Computed properties of Ti2Mo2Cu (I4/mmm)

Ti2Mo2Cu was derived from Ti2Mo2Ru (I4/mmm; itself a constructed crystal) by replacing Ru by Cu.

How was it computed?
r2SCAN: meta-GGA DFT (our DFT code), gave the structure
PBEsol: plane-wave DFT (our DFT code), relaxed for itself

Computing times, on virtual CPUs of a shared AMD EPYC server
Method | k-points | One run
r2SCAN (our DFT code) | 13×13×13 | 89 s on 1 CPU
PBEsol (our DFT code) | 13×13×13 | 57 s on 1 CPU
rSCAN (VASP) | 13×13×13 | not given
rMS-RPBEl (VASP) | 13×13×13 | not given
HSE06 (our DFT code) | 11×11×11 | 40 s on 12 CPUs
HSEsol (our DFT code) | 11×11×11 | 38 s on 12 CPUs
One run is the wall time to compute the 5-atom cell from scratch, at fixed geometry with those k-points, plus any analysis of its bands, orbitals and charges, which differs between methods.

The plasma energy is the unscreened one, from the bands' slopes on the Fermi surface, which was sampled on a fine grid of its own, and not on the k-mesh. It is not the plasmon's energy, which is shifted by transitions between bands. Among metals that have been measured, Drude fits to optical data mostly come within 10% of such values for simple and noble metals. They are up to about 40% lower for transition metals and their compounds, and lower still for strongly correlated ones. The mean over directions is a root mean square, and can be far from the value in any one direction: here the values in the basal plane and along c differ by a factor of up to 1.5. The product ρλ of resistivity and mean free path follows from the Fermi surface alone, which was sampled on a fine grid of its own, and not on the k-mesh. It assumes one mean free path λ for all electrons, and gives neither ρ nor λ by itself. The smaller it is, the less resistivity a thin film's or wire's surfaces add. As a guide to real films it is rough: among metals that have been measured, fits to resistivity against thickness match it for some, and are larger for most, at times tenfold. The mean over directions is a harmonic one, and can be far from the value in any one direction: here the values in the basal plane and along c differ by a factor of up to 2.2.

Where are the atoms?
The crystal is tetragonal (I4/mmm). Its primitive cell in fractional coordinates:
a, b, c = 3.137, 3.137, 8.012 Å; α, β, γ = 101.29°, 78.71°, 90°
Ti 0.4027 0.5973 0.1947
Ti 0.5973 0.4027 0.8053
Mo 0.2011 0.7989 0.5977
Mo 0.7989 0.2011 0.4023
Cu 0 0 0

What does the calculation predict?
Property | r2SCAN | PBEsol
Formation energy (eV/atom) | −0.127 | −0.130
Volume per atom (Å³) | 15.15 | 14.82
Drude plasma energy (mean over directions), in eV | 4.44 | 4.42
Resistivity times mean free path, ρλ (mean over directions), in 10⁻¹⁶ Ω m² | 9.3 | 9.0

It has no band gap in r2SCAN. It has none in HSE06 or HSEsol either.

What is known of its stability?
At 0 K, PBEsol finds an imaginary vibration in a supercell of 320 atoms, which may only come from too few k-points, though PBEsol in the program VASP finds no imaginary vibration at the zone centre.